Relaxed surfaces of NiV11O18 (P1)

Miller indices refer to the conventional cell with roughly a = 5.5 Å, b = 7.4 Å, c = 8.6 Å, alpha = 112.7°, beta = 104.9°, gamma = 97.8°. A slab's termination, or an adsorbate's site, needn't be the most stable one. Unless it was free, the lattice is the bulk crystal's, which may come from another functional.

A (10-2) slab (2 Ni, 36 O and 22 V atoms, net moment 37.9 μB), relaxed in RPBE with the first 24 atoms held:
60
Lattice="7.485 0 0 2.4858 11.1606 0 0 0 20.7216" pbc="T T F"
V 3.403 0.341 9.239
V 7.164 0.362 9.239
V 2.954 4.022 9.25
V 2.543 7.738 9.23
V 6.281 7.752 9.238
Ni 6.634 4.124 9.323
O 7.674 2.126 9.733
O 4.845 3.316 9.69
O 3.451 5.889 9.701
O 8.232 7.065 9.705
O 6.774 9.626 9.691
O 4.09 10.782 9.709
O 5.766 7.111 10.988
O 3.913 0.932 11.061
O 2.43 3.474 11.079
O 7.258 4.642 11.149
O 3.096 8.356 11.065
O 9.101 10.909 11.068
V 4.381 2.79 11.502
V 8.089 2.803 11.521
V 3.983 6.522 11.543
V 3.567 10.216 11.538
V 7.282 10.21 11.543
V 7.638 6.531 11.572
O 6.59 2.836 7.166
O 2.411 6.757 7.448
O 5.737 10.487 7.443
O 0.649 0.587 7.479
O 4.01 4.298 7.45
O 7.326 8.067 7.454
V 4.977 2.661 7.866
V 4.243 6.11 7.932
V 8.119 6.269 7.938
V 7.566 9.841 7.918
V 3.979 10.04 7.914
V 0.876 2.449 7.963
O 6.169 5.861 8.336
O 1.227 4.386 8.358
O 4.48 8.132 8.445
O 5.33 0.703 8.477
O 2.819 2.087 8.473
O 9.502 9.534 8.452
O 7.92 8.459 12.224
O 1.19 1.03 12.349
O 6.184 2.434 12.322
O 4.541 4.747 12.315
O 2.004 6.142 12.313
O 5.341 9.933 12.301
V 6.712 0.558 12.824
V 3.133 0.738 12.842
V 2.531 4.271 12.854
V 6.481 4.524 12.878
V 2.336 8.148 12.856
Ni 5.846 8.056 12.924
O 4.965 0.081 13.315
O 3.396 2.533 13.319
O 3.997 7.452 13.325
O 2.554 9.939 13.301
O 8.276 3.776 13.363
O 6.76 6.206 13.388

A (10-2) slab (2 Ni, 36 O and 22 V atoms, net moment 37.9 μB), relaxed in RPBE with the first 30 atoms held:
60
Lattice="7.485 0 0 2.4858 11.1606 0 0 0 20.7216" pbc="T T F"
O 8.276 3.776 6.109
O 6.76 6.206 6.083
O 3.997 7.452 6.147
O 4.965 0.081 6.156
O 3.396 2.533 6.152
O 2.554 9.939 6.171
Ni 5.846 8.056 6.548
V 6.712 0.558 6.648
V 3.133 0.738 6.63
V 2.531 4.271 6.618
V 6.481 4.524 6.594
V 2.336 8.148 6.616
O 1.19 1.03 7.123
O 6.184 2.434 7.15
O 4.541 4.747 7.156
O 2.004 6.142 7.159
O 7.92 8.459 7.248
O 5.341 9.933 7.17
V 3.983 6.522 7.929
V 7.638 6.531 7.899
V 3.567 10.216 7.933
V 7.282 10.21 7.929
V 4.381 2.79 7.969
V 8.089 2.803 7.95
O 7.258 4.642 8.322
O 3.913 0.932 8.411
O 2.43 3.474 8.393
O 3.096 8.356 8.406
O 9.101 10.909 8.404
O 5.766 7.111 8.483
O 7.656 2.101 9.733
O 8.255 7.046 9.74
O 4.115 10.789 9.733
O 4.88 3.314 9.771
O 3.467 5.863 9.756
O 6.779 9.625 9.751
Ni 6.58 4.207 10.148
V 7.134 0.31 10.282
V 3.409 0.387 10.316
V 2.959 3.963 10.314
V 2.575 7.736 10.282
V 6.273 7.73 10.261
O 5.323 0.722 11.027
O 2.782 2.091 11.008
O 4.483 8.123 11.047
O 9.506 9.523 11.034
O 1.221 4.371 11.153
O 6.168 5.866 11.159
V 0.829 2.45 11.491
V 4.232 6.092 11.539
V 8.128 6.256 11.515
V 7.563 9.828 11.535
V 3.986 10.042 11.537
V 5.079 2.689 11.635
O 0.641 0.568 11.998
O 2.42 6.738 12.038
O 7.331 8.058 12.009
O 5.745 10.494 12.036
O 4.028 4.267 12.051
O 6.631 2.802 12.434

A (10-2) slab with H added as an adsorbate (1 H, 2 Ni, 36 O and 22 V atoms, net moment 38.9 μB), relaxed in RPBE with the first 30 atoms held:
61
Lattice="7.485 0 0 2.4858 11.1606 0 0 0 20.7216" pbc="T T F"
O 6.59 2.836 5.916
O 0.649 0.587 6.229
O 4.01 4.298 6.2
O 2.411 6.757 6.198
O 7.326 8.067 6.204
O 5.737 10.487 6.193
V 4.977 2.661 6.616
V 0.876 2.449 6.713
V 4.243 6.11 6.682
V 8.119 6.269 6.688
V 7.566 9.841 6.668
V 3.979 10.04 6.664
O 1.227 4.386 7.108
O 6.169 5.861 7.086
O 5.33 0.703 7.227
O 2.819 2.087 7.223
O 4.48 8.132 7.195
O 9.502 9.534 7.202
V 3.403 0.341 7.989
V 7.164 0.362 7.989
V 2.954 4.022 8
V 2.543 7.738 7.98
V 6.281 7.752 7.988
Ni 6.634 4.124 8.073
O 4.845 3.316 8.44
O 6.774 9.626 8.441
O 7.674 2.126 8.483
O 3.451 5.889 8.451
O 8.232 7.065 8.455
O 4.09 10.782 8.459
O 5.755 7.039 9.651
O 3.903 0.946 9.797
O 2.406 3.488 9.807
O 3.127 8.341 9.834
O 9.075 10.909 9.786
O 7.268 4.665 9.889
V 4.394 2.825 10.321
V 8.069 2.792 10.336
V 4.017 6.498 10.308
V 7.251 10.219 10.337
V 7.607 6.576 10.368
V 3.599 10.229 10.359
O 7.891 8.49 11.013
O 1.179 1.029 11.131
O 6.187 2.45 11.11
O 4.537 4.749 11.133
O 5.354 9.931 11.118
O 2.028 6.17 11.168
V 6.699 0.538 11.562
V 3.132 0.751 11.585
V 2.517 4.261 11.595
V 6.507 4.529 11.636
V 2.224 8.145 11.566
Ni 6.04 8.128 11.822
O 4.958 0.094 12.093
O 3.387 2.549 12.097
O 8.265 3.774 12.147
O 2.549 9.938 12.063
O 6.761 6.216 12.198
O 4.146 7.499 12.235
H 4.192 6.86 12.965

A (10-2) slab with H added as an adsorbate (1 H, 2 Ni, 36 O and 22 V atoms, net moment 38.9 μB), relaxed in RPBE with the first 30 atoms held:
61
Lattice="7.485 0 0 2.4858 11.1606 0 0 0 20.7216" pbc="T T F"
O 8.276 3.776 6.109
O 6.76 6.206 6.083
O 3.997 7.452 6.147
O 4.965 0.081 6.156
O 3.396 2.533 6.152
O 2.554 9.939 6.171
Ni 5.846 8.056 6.548
V 6.712 0.558 6.648
V 3.133 0.738 6.63
V 2.531 4.271 6.618
V 6.481 4.524 6.594
V 2.336 8.148 6.616
O 1.19 1.03 7.123
O 6.184 2.434 7.15
O 4.541 4.747 7.156
O 2.004 6.142 7.159
O 7.92 8.459 7.248
O 5.341 9.933 7.17
V 3.983 6.522 7.929
V 7.638 6.531 7.899
V 3.567 10.216 7.933
V 7.282 10.21 7.929
V 4.381 2.79 7.969
V 8.089 2.803 7.95
O 7.258 4.642 8.322
O 3.913 0.932 8.411
O 2.43 3.474 8.393
O 3.096 8.356 8.406
O 9.101 10.909 8.404
O 5.766 7.111 8.483
O 8.265 7.057 9.745
O 7.65 2.086 9.754
O 4.877 3.3 9.789
O 3.479 5.868 9.762
O 6.771 9.641 9.753
O 4.068 10.804 9.782
Ni 6.551 4.227 10.129
V 7.105 0.289 10.24
V 6.304 7.721 10.243
V 3.389 0.393 10.337
V 2.993 3.96 10.311
V 2.581 7.733 10.284
O 2.719 2.099 11.012
O 4.51 8.089 11.036
O 5.321 0.731 11.077
O 1.231 4.43 11.121
O 9.5 9.515 11.057
O 6.176 5.869 11.164
V 0.848 2.595 11.462
V 8.128 6.287 11.53
V 7.539 9.826 11.54
V 4 9.903 11.523
V 4.225 6.059 11.563
V 5.158 2.704 11.665
O 7.329 8.06 12.035
O 0.636 0.582 12.144
O 4.049 4.246 12.085
O 2.435 6.746 12.058
O 5.725 10.475 12.051
O 6.701 2.795 12.52
H 7.474 0.6 12.869

A (10-2) slab with OH added as an adsorbate (1 H, 2 Ni, 37 O and 22 V atoms, net moment 34.9 μB), relaxed in RPBE with the first 30 atoms held:
62
Lattice="7.485 0 0 2.4858 11.1606 0 0 0 20.7216" pbc="T T F"
O 8.276 3.776 6.109
O 6.76 6.206 6.083
O 3.997 7.452 6.147
O 4.965 0.081 6.156
O 3.396 2.533 6.152
O 2.554 9.939 6.171
Ni 5.846 8.056 6.548
V 6.712 0.558 6.648
V 3.133 0.738 6.63
V 2.531 4.271 6.618
V 6.481 4.524 6.594
V 2.336 8.148 6.616
O 1.19 1.03 7.123
O 6.184 2.434 7.15
O 4.541 4.747 7.156
O 2.004 6.142 7.159
O 7.92 8.459 7.248
O 5.341 9.933 7.17
V 3.983 6.522 7.929
V 7.638 6.531 7.899
V 3.567 10.216 7.933
V 7.282 10.21 7.929
V 4.381 2.79 7.969
V 8.089 2.803 7.95
O 7.258 4.642 8.322
O 3.913 0.932 8.411
O 2.43 3.474 8.393
O 3.096 8.356 8.406
O 9.101 10.909 8.404
O 5.766 7.111 8.483
O 7.689 2.071 9.717
O 8.27 7.047 9.724
O 6.819 9.662 9.748
O 4.135 10.788 9.72
O 4.891 3.339 9.757
O 3.471 5.858 9.756
Ni 6.583 4.258 10.156
V 6.301 7.805 10.249
V 3.46 0.308 10.333
V 7.128 0.273 10.284
V 2.956 3.956 10.311
V 2.578 7.737 10.272
O 5.335 0.76 10.907
O 2.824 2.071 11.033
O 4.489 8.125 11.011
O 9.527 9.51 11.003
O 1.221 4.371 11.134
O 6.175 5.905 11.182
V 0.853 2.443 11.455
V 4.235 6.099 11.538
V 8.119 6.28 11.499
V 4.031 10.035 11.506
V 5.06 2.684 11.6
V 7.656 9.945 11.795
O 7.336 8.121 11.936
O 0.642 0.543 12
O 4.033 4.276 12.037
O 2.416 6.747 12.021
O 5.754 10.405 12.054
O 6.638 2.783 12.368
H 9.11 11.105 13.271
O 8.296 10.558 13.352

A (10-2) slab with OH added as an adsorbate (1 H, 2 Ni, 37 O and 22 V atoms, net moment 33.2 μB), relaxed in RPBE with the first 30 atoms held:
62
Lattice="7.485 0 0 2.4858 11.1606 0 0 0 20.7216" pbc="T T F"
O 6.59 2.836 5.916
O 0.649 0.587 6.229
O 4.01 4.298 6.2
O 2.411 6.757 6.198
O 7.326 8.067 6.204
O 5.737 10.487 6.193
V 4.977 2.661 6.616
V 0.876 2.449 6.713
V 4.243 6.11 6.682
V 8.119 6.269 6.688
V 7.566 9.841 6.668
V 3.979 10.04 6.664
O 1.227 4.386 7.108
O 6.169 5.861 7.086
O 5.33 0.703 7.227
O 2.819 2.087 7.223
O 4.48 8.132 7.195
O 9.502 9.534 7.202
V 3.403 0.341 7.989
V 7.164 0.362 7.989
V 2.954 4.022 8
V 2.543 7.738 7.98
V 6.281 7.752 7.988
Ni 6.634 4.124 8.073
O 4.845 3.316 8.44
O 6.774 9.626 8.441
O 7.674 2.126 8.483
O 3.451 5.889 8.451
O 8.232 7.065 8.455
O 4.09 10.782 8.459
O 5.754 7.075 9.654
O 3.904 0.955 9.772
O 2.43 3.506 9.81
O 3.097 8.39 9.78
O 9.059 10.927 9.777
O 7.295 4.669 9.854
V 0.648 2.836 10.332
V 4.336 2.858 10.326
V 7.617 6.567 10.349
V 3.599 10.238 10.345
V 3.987 6.48 10.377
V 7.271 10.157 10.352
O 4.593 4.753 11.005
O 7.91 8.469 11.001
O 1.201 1.043 11.075
O 6.174 2.472 11.106
O 2.005 6.17 11.075
O 5.348 9.938 11.087
V 6.714 0.593 11.534
V 3.153 0.787 11.544
V 6.543 4.502 11.6
V 2.326 8.144 11.559
Ni 5.871 8.071 11.743
V 2.604 4.391 11.854
O 4.954 0.093 12.029
O 2.554 9.963 12.016
O 3.345 2.512 12.086
O 8.259 3.787 12.101
O 6.759 6.207 12.117
O 4.041 7.448 12.057
H 3.61 5.809 13.441
O 3.079 4.986 13.497

A (10-2) slab with OH added as an adsorbate (1 H, 2 Ni, 37 O and 22 V atoms, net moment 36.9 μB), relaxed in RPBE with the first 30 atoms held:
62
Lattice="7.485 0 0 2.4858 11.1606 0 0 0 20.7216" pbc="T T F"
O 8.276 3.776 6.109
O 6.76 6.206 6.083
O 3.997 7.452 6.147
O 4.965 0.081 6.156
O 3.396 2.533 6.152
O 2.554 9.939 6.171
Ni 5.846 8.056 6.548
V 6.712 0.558 6.648
V 3.133 0.738 6.63
V 2.531 4.271 6.618
V 6.481 4.524 6.594
V 2.336 8.148 6.616
O 1.19 1.03 7.123
O 6.184 2.434 7.15
O 4.541 4.747 7.156
O 2.004 6.142 7.159
O 7.92 8.459 7.248
O 5.341 9.933 7.17
V 3.983 6.522 7.929
V 7.638 6.531 7.899
V 3.567 10.216 7.933
V 7.282 10.21 7.929
V 4.381 2.79 7.969
V 8.089 2.803 7.95
O 7.258 4.642 8.322
O 3.913 0.932 8.411
O 2.43 3.474 8.393
O 3.096 8.356 8.406
O 9.101 10.909 8.404
O 5.766 7.111 8.483
O 7.689 2.074 9.691
O 4.862 3.317 9.703
O 8.27 7.043 9.736
O 4.116 10.782 9.732
O 3.482 5.871 9.757
O 6.797 9.608 9.753
Ni 6.614 4.139 10.191
V 3.435 0.348 10.299
V 7.122 0.323 10.295
V 3.036 3.948 10.269
V 2.588 7.738 10.29
V 6.292 7.712 10.258
O 2.837 2.072 11.007
O 4.497 8.111 11.049
O 9.515 9.53 11.047
O 5.322 0.702 11.062
O 1.309 4.369 11.14
O 6.19 5.858 11.142
V 0.881 2.458 11.44
V 4.261 6.083 11.535
V 8.163 6.241 11.506
V 3.987 10.042 11.533
V 7.565 9.804 11.552
V 4.87 2.523 11.924
O 0.647 0.613 11.994
O 6.594 2.992 12.004
O 4.042 4.289 12.027
O 2.439 6.753 12.04
O 7.347 8.032 12.017
O 5.742 10.456 12.018
O 4.484 1.892 13.596
H 4.427 2.569 14.292

A (10-2) slab (2 Ni, 36 O and 22 V atoms, net moment 35.9 μB), relaxed in RPBE with the first 30 atoms held:
60
Lattice="7.485 0 0 2.4858 11.1606 0 0 0 20.7216" pbc="T T F"
O 8.276 3.776 6.109
O 6.76 6.206 6.083
O 3.997 7.452 6.147
O 4.965 0.081 6.156
O 3.396 2.533 6.152
O 2.554 9.939 6.171
Ni 5.846 8.056 6.548
V 6.712 0.558 6.648
V 3.133 0.738 6.63
V 2.531 4.271 6.618
V 6.481 4.524 6.594
V 2.336 8.148 6.616
O 1.19 1.03 7.123
O 6.184 2.434 7.15
O 4.541 4.747 7.156
O 2.004 6.142 7.159
O 7.92 8.459 7.248
O 5.341 9.933 7.17
V 3.983 6.522 7.929
V 7.638 6.531 7.899
V 3.567 10.216 7.933
V 7.282 10.21 7.929
V 4.381 2.79 7.969
V 8.089 2.803 7.95
O 7.258 4.642 8.322
O 3.913 0.932 8.411
O 2.43 3.474 8.393
O 3.096 8.356 8.406
O 9.101 10.909 8.404
O 5.766 7.111 8.483
O 7.697 2.087 9.741
O 8.266 7.048 9.729
O 4.136 10.831 9.688
O 4.901 3.321 9.758
O 3.484 5.864 9.761
O 6.766 9.648 9.765
Ni 6.591 4.23 10.15
V 7.175 0.278 10.254
V 2.982 3.962 10.309
V 2.591 7.75 10.285
V 6.289 7.743 10.271
V 3.394 0.331 10.384
O 5.38 0.711 11.006
O 2.853 2.071 11.034
O 4.494 8.19 11.048
O 9.548 9.529 10.987
O 1.241 4.362 11.149
O 6.183 5.883 11.171
V 0.828 2.461 11.507
V 4.253 6.106 11.542
V 8.146 6.259 11.499
V 7.633 9.865 11.515
V 4.141 10.14 11.502
V 5.067 2.668 11.605
O 0.734 0.529 12.007
O 4.05 4.284 12.035
O 2.436 6.751 12.028
O 7.365 8.076 11.969
O 5.84 10.516 12.124
O 6.654 2.788 12.398

A (10-2) slab (2 Ni, 36 O and 22 V atoms, net moment 37.9 μB), relaxed in RPBE with the first 30 atoms held:
60
Lattice="7.485 0 0 2.4858 11.1606 0 0 0 20.7216" pbc="T T F"
O 6.59 2.836 5.916
O 0.649 0.587 6.229
O 4.01 4.298 6.2
O 2.411 6.757 6.198
O 7.326 8.067 6.204
O 5.737 10.487 6.193
V 4.977 2.661 6.616
V 0.876 2.449 6.713
V 4.243 6.11 6.682
V 8.119 6.269 6.688
V 7.566 9.841 6.668
V 3.979 10.04 6.664
O 1.227 4.386 7.108
O 6.169 5.861 7.086
O 5.33 0.703 7.227
O 2.819 2.087 7.223
O 4.48 8.132 7.195
O 9.502 9.534 7.202
V 3.403 0.341 7.989
V 7.164 0.362 7.989
V 2.954 4.022 8
V 2.543 7.738 7.98
V 6.281 7.752 7.988
Ni 6.634 4.124 8.073
O 4.845 3.316 8.44
O 6.774 9.626 8.441
O 7.674 2.126 8.483
O 3.451 5.889 8.451
O 8.232 7.065 8.455
O 4.09 10.782 8.459
O 5.758 7.065 9.656
O 3.902 0.941 9.791
O 2.402 3.486 9.806
O 3.101 8.381 9.791
O 9.068 10.912 9.787
O 7.268 4.66 9.884
V 4.389 2.811 10.314
V 8.067 2.798 10.334
V 3.595 10.24 10.34
V 4.012 6.509 10.356
V 7.621 6.578 10.366
V 7.273 10.146 10.365
O 7.934 8.458 11.015
O 1.189 1.033 11.119
O 6.183 2.445 11.105
O 4.54 4.745 11.094
O 2.014 6.162 11.099
O 5.354 9.925 11.097
V 6.711 0.55 11.558
V 3.14 0.75 11.573
V 2.514 4.281 11.589
V 6.494 4.537 11.626
V 2.355 8.148 11.59
Ni 5.863 8.068 11.765
O 4.96 0.077 12.067
O 3.393 2.543 12.079
O 8.266 3.784 12.136
O 4.033 7.46 12.077
O 2.56 9.949 12.057
O 6.752 6.229 12.154

A (10-2) slab with N added as an adsorbate (1 N, 2 Ni, 36 O and 22 V atoms, net moment 35 μB), relaxed in RPBE with the first 30 atoms held:
61
Lattice="7.485 0 0 2.4858 11.1606 0 0 0 20.7216" pbc="T T F"
O 8.276 3.776 6.109
O 6.76 6.206 6.083
O 3.997 7.452 6.147
O 4.965 0.081 6.156
O 3.396 2.533 6.152
O 2.554 9.939 6.171
Ni 5.846 8.056 6.548
V 6.712 0.558 6.648
V 3.133 0.738 6.63
V 2.531 4.271 6.618
V 6.481 4.524 6.594
V 2.336 8.148 6.616
O 1.19 1.03 7.123
O 6.184 2.434 7.15
O 4.541 4.747 7.156
O 2.004 6.142 7.159
O 7.92 8.459 7.248
O 5.341 9.933 7.17
V 3.983 6.522 7.929
V 7.638 6.531 7.899
V 3.567 10.216 7.933
V 7.282 10.21 7.929
V 4.381 2.79 7.969
V 8.089 2.803 7.95
O 7.258 4.642 8.322
O 3.913 0.932 8.411
O 2.43 3.474 8.393
O 3.096 8.356 8.406
O 9.101 10.909 8.404
O 5.766 7.111 8.483
O 6.674 9.616 9.619
O 7.691 2.074 9.708
O 8.266 7.052 9.73
O 4.121 10.769 9.729
O 4.907 3.316 9.751
O 3.468 5.869 9.754
Ni 6.624 4.237 10.168
V 3.486 0.244 10.307
V 7.13 0.305 10.294
V 2.966 3.956 10.3
V 2.559 7.766 10.296
V 6.303 7.832 10.254
O 5.348 0.661 11.019
O 2.873 2.068 11.026
O 4.496 8.125 11.038
O 1.251 4.372 11.119
O 9.54 9.557 11.055
O 6.165 5.888 11.165
V 0.895 2.437 11.45
V 4.239 6.1 11.532
V 8.103 6.269 11.508
V 4.02 10.046 11.545
V 4.988 2.632 11.584
O 7.325 8.052 11.942
O 0.691 0.596 11.954
O 4.023 4.275 12.017
O 2.408 6.748 12.008
O 5.766 10.481 12.041
V 7.729 9.895 12.14
O 6.63 2.852 12.207
N 8.202 10.129 13.61

A (10-2) slab with N added as an adsorbate (1 N, 2 Ni, 36 O and 22 V atoms, net moment 35 μB), relaxed in RPBE with the first 30 atoms held:
61
Lattice="7.485 0 0 2.4858 11.1606 0 0 0 20.7216" pbc="T T F"
O 6.59 2.836 5.916
O 0.649 0.587 6.229
O 4.01 4.298 6.2
O 2.411 6.757 6.198
O 7.326 8.067 6.204
O 5.737 10.487 6.193
V 4.977 2.661 6.616
V 0.876 2.449 6.713
V 4.243 6.11 6.682
V 8.119 6.269 6.688
V 7.566 9.841 6.668
V 3.979 10.04 6.664
O 1.227 4.386 7.108
O 6.169 5.861 7.086
O 5.33 0.703 7.227
O 2.819 2.087 7.223
O 4.48 8.132 7.195
O 9.502 9.534 7.202
V 3.403 0.341 7.989
V 7.164 0.362 7.989
V 2.954 4.022 8
V 2.543 7.738 7.98
V 6.281 7.752 7.988
Ni 6.634 4.124 8.073
O 4.845 3.316 8.44
O 6.774 9.626 8.441
O 7.674 2.126 8.483
O 3.451 5.889 8.451
O 8.232 7.065 8.455
O 4.09 10.782 8.459
O 5.787 7.048 9.642
O 2.413 3.398 9.687
O 3.911 0.946 9.782
O 3.083 8.391 9.778
O 9.066 10.927 9.786
O 7.291 4.661 9.877
V 0.666 2.849 10.32
V 4.296 2.867 10.317
V 3.6 10.238 10.349
V 4.028 6.471 10.393
V 7.645 6.547 10.378
V 7.287 10.144 10.371
O 7.946 8.46 11.024
O 1.201 1.055 11.092
O 6.171 2.473 11.097
O 4.541 4.748 11.087
O 2.071 6.172 11.145
O 5.363 9.972 11.09
V 6.711 0.606 11.54
V 3.15 0.801 11.561
V 6.501 4.501 11.629
V 2.371 8.139 11.585
Ni 5.965 8.138 11.777
O 4.967 0.088 12.035
O 4.146 7.509 11.954
O 2.575 9.967 12.022
O 3.405 2.556 12.078
O 8.265 3.75 12.089
O 6.781 6.208 12.117
V 2.567 4.441 12.204
N 2.794 4.92 13.673

A (10-2) slab with H added as an adsorbate (1 H, 3 Ni, 54 O and 33 V atoms, net moment 58 μB), relaxed in r2SCAN with the first 48 atoms held:
91
Lattice="7.3826 0 0 2.5615 11.0175 0 0 0 24.2375" pbc="T T F"
O 6.479 2.885 6.061
O 3.923 4.197 6.137
O 2.43 6.648 6.148
O 7.262 7.884 6.143
O 5.747 10.317 6.128
O 0.6 0.54 6.157
V 0.855 2.34 6.627
V 4.796 2.515 6.56
V 4.241 5.99 6.581
V 8.077 6.141 6.607
V 7.548 9.647 6.59
V 4.003 9.856 6.599
O 5.216 0.637 7.129
O 2.778 2.032 7.104
O 1.188 4.29 7.065
O 6.119 5.745 7.061
O 4.46 7.991 7.128
O 9.435 9.384 7.141
V 3.354 0.292 7.882
V 7.023 0.277 7.924
V 2.94 3.894 7.892
V 2.592 7.61 7.922
V 6.255 7.598 7.903
Ni 6.629 4.024 7.952
O 7.537 2.092 8.404
O 4.845 3.239 8.361
O 3.467 5.759 8.365
O 8.179 6.924 8.396
O 6.776 9.454 8.378
O 4.132 10.614 8.391
O 3.865 0.848 9.71
O 2.413 3.355 9.726
O 5.751 7 9.687
O 3.095 8.188 9.746
O 7.174 4.546 9.785
O 9.072 10.707 9.759
V 4.34 2.689 10.122
V 3.986 6.368 10.142
V 8.013 2.731 10.168
V 7.612 6.371 10.217
V 7.276 10.036 10.183
V 3.62 10.057 10.186
O 7.863 8.286 10.842
O 5.378 9.717 10.838
O 1.168 0.964 10.902
O 6.133 2.327 10.884
O 4.509 4.604 10.873
O 2.062 5.961 10.86
V 2.951 0.568 11.575
V 6.666 0.571 11.601
V 2.609 4.242 11.559
V 6.317 4.277 11.571
V 2.198 7.874 11.569
Ni 5.874 7.952 11.601
O 3.462 2.422 12.013
O 4.083 7.233 12.023
O 2.721 9.74 12.009
O 7.432 10.917 12.042
O 8.203 3.577 12.059
O 6.804 6.06 12.068
O 4.996 10.984 13.345
O 7.208 1.118 13.429
O 5.786 3.67 13.366
O 3.122 4.851 13.359
O 9.055 7.349 13.372
O 6.442 8.5 13.414
V 3.978 3.012 13.815
V 3.619 6.702 13.815
V 3.229 10.307 13.81
V 7.749 2.998 13.883
V 7.26 6.661 13.856
V 6.881 10.349 13.863
O 4.525 1.26 14.544
O 2.089 2.684 14.618
O 5.407 6.33 14.638
O 3.774 8.589 14.649
O 8.72 9.953 14.645
O 7.838 4.919 14.681
V 5.886 4.465 15.144
Ni 2.641 0.856 15.166
V 6.281 0.913 15.162
V 2.353 4.652 15.153
V 9.171 8.101 15.166
V 5.701 8.36 15.18
O 6.707 2.71 15.551
O 4.153 3.983 15.596
O 2.667 6.427 15.623
O 0.814 0.26 15.738
O 7.449 7.618 15.662
O 5.988 10.064 15.676
H 3.474 10.622 16.435

A (10-2) slab (3 Ni, 54 O and 33 V atoms, net moment 57 μB), relaxed in r2SCAN with the first 48 atoms held:
90
Lattice="7.3826 0 0 2.5615 11.0175 0 0 0 24.2375" pbc="T T F"
O 6.479 2.885 6.061
O 3.923 4.197 6.137
O 2.43 6.648 6.148
O 7.262 7.884 6.143
O 5.747 10.317 6.128
O 0.6 0.54 6.157
V 0.855 2.34 6.627
V 4.796 2.515 6.56
V 4.241 5.99 6.581
V 8.077 6.141 6.607
V 7.548 9.647 6.59
V 4.003 9.856 6.599
O 5.216 0.637 7.129
O 2.778 2.032 7.104
O 1.188 4.29 7.065
O 6.119 5.745 7.061
O 4.46 7.991 7.128
O 9.435 9.384 7.141
V 3.354 0.292 7.882
V 7.023 0.277 7.924
V 2.94 3.894 7.892
V 2.592 7.61 7.922
V 6.255 7.598 7.903
Ni 6.629 4.024 7.952
O 7.537 2.092 8.404
O 4.845 3.239 8.361
O 3.467 5.759 8.365
O 8.179 6.924 8.396
O 6.776 9.454 8.378
O 4.132 10.614 8.391
O 3.865 0.848 9.71
O 2.413 3.355 9.726
O 5.751 7 9.687
O 3.095 8.188 9.746
O 7.174 4.546 9.785
O 9.072 10.707 9.759
V 4.34 2.689 10.122
V 3.986 6.368 10.142
V 8.013 2.731 10.168
V 7.612 6.371 10.217
V 7.276 10.036 10.183
V 3.62 10.057 10.186
O 7.863 8.286 10.842
O 5.378 9.717 10.838
O 1.168 0.964 10.902
O 6.133 2.327 10.884
O 4.509 4.604 10.873
O 2.062 5.961 10.86
V 2.954 0.56 11.588
V 6.671 0.56 11.597
V 2.621 4.241 11.561
V 6.311 4.273 11.579
V 2.199 7.877 11.57
Ni 5.87 7.95 11.595
O 3.461 2.422 12.024
O 4.08 7.228 12.015
O 2.719 9.747 12.024
O 7.434 10.924 12.041
O 8.215 3.588 12.051
O 6.801 6.062 12.068
O 4.982 11.003 13.343
O 7.19 1.174 13.382
O 5.778 3.69 13.376
O 3.134 4.839 13.355
O 9.047 7.358 13.367
O 6.44 8.506 13.394
V 3.99 2.947 13.848
V 3.604 6.696 13.805
V 7.258 6.677 13.849
V 6.85 10.378 13.847
V 7.73 3.032 13.851
V 3.204 10.333 13.853
O 4.562 1.242 14.561
O 2.077 2.702 14.629
O 5.396 6.35 14.632
O 3.771 8.598 14.585
O 8.672 9.989 14.605
O 7.848 4.935 14.654
V 2.365 4.666 15.14
V 9.167 8.156 15.15
V 5.683 8.398 15.144
Ni 2.541 0.856 15.179
V 6.45 0.964 15.18
V 5.898 4.509 15.152
O 0.726 0.222 15.599
O 6.705 2.736 15.57
O 4.152 3.991 15.569
O 2.654 6.443 15.596
O 7.435 7.647 15.627
O 5.984 10.08 15.635

A (10-2) slab with S added as an adsorbate (3 Ni, 54 O, 1 S and 33 V atoms, net moment 55 μB), relaxed in r2SCAN with the first 48 atoms held:
91
Lattice="7.3826 0 0 2.5615 11.0175 0 0 0 24.2375" pbc="T T F"
O 0.719 0.213 6.136
O 2.652 6.436 6.142
O 7.434 7.645 6.104
O 5.976 10.081 6.101
O 6.701 2.735 6.16
O 4.149 3.988 6.183
Ni 2.529 0.847 6.568
V 6.455 0.957 6.552
V 5.901 4.515 6.574
V 2.36 4.663 6.601
V 9.166 8.157 6.59
V 5.675 8.391 6.583
O 2.067 2.696 7.11
O 7.849 4.934 7.091
O 5.393 6.348 7.103
O 8.67 9.986 7.144
O 4.556 1.239 7.175
O 3.767 8.594 7.156
V 3.986 2.931 7.884
V 7.72 3.032 7.882
V 3.596 6.692 7.931
V 7.253 6.68 7.885
V 3.203 10.335 7.903
V 6.841 10.371 7.882
O 5.772 3.696 8.35
O 6.436 8.505 8.334
O 7.175 1.177 8.355
O 3.124 4.83 8.385
O 9.042 7.356 8.369
O 4.981 11.005 8.41
O 3.479 2.425 9.73
O 8.192 3.563 9.698
O 6.813 6.072 9.687
O 4.073 7.215 9.731
O 2.717 9.742 9.741
O 7.412 10.909 9.693
V 6.651 0.563 10.129
V 6.304 4.28 10.137
Ni 5.87 7.962 10.126
V 2.958 0.592 10.174
V 2.599 4.233 10.171
V 2.194 7.865 10.164
O 1.168 0.964 10.836
O 6.133 2.327 10.854
O 4.509 4.604 10.865
O 2.062 5.961 10.878
O 7.863 8.286 10.895
O 5.378 9.717 10.899
V 7.601 6.374 11.508
V 4.36 2.697 11.596
V 8.005 2.719 11.566
V 3.988 6.368 11.578
V 3.61 10.046 11.551
V 7.258 10.02 11.584
O 3.869 0.857 12.043
O 2.429 3.341 12.026
O 7.193 4.539 11.957
O 3.113 8.187 12.01
O 9.055 10.697 12.001
O 5.763 6.984 12.092
O 7.566 2.053 13.317
O 8.17 6.928 13.329
O 6.722 9.445 13.265
O 4.141 10.582 13.345
O 4.869 3.223 13.372
O 3.459 5.754 13.365
V 3.407 0.196 13.832
V 7.038 0.244 13.811
V 2.969 3.873 13.836
Ni 6.639 4.03 13.794
V 2.575 7.62 13.825
V 6.272 7.663 13.881
O 5.244 0.579 14.612
O 2.821 1.991 14.607
O 4.468 7.969 14.594
O 9.448 9.395 14.608
O 1.212 4.277 14.669
O 6.123 5.745 14.712
V 0.889 2.323 15.078
V 4.235 5.961 15.149
V 8.066 6.135 15.099
V 4.815 2.47 15.174
V 4.037 9.854 15.168
O 0.662 0.55 15.548
O 7.248 7.944 15.479
O 6.506 2.864 15.627
O 3.941 4.17 15.585
O 2.415 6.636 15.561
V 7.727 9.772 15.633
O 5.811 10.284 15.561
S 8.352 10.077 17.555
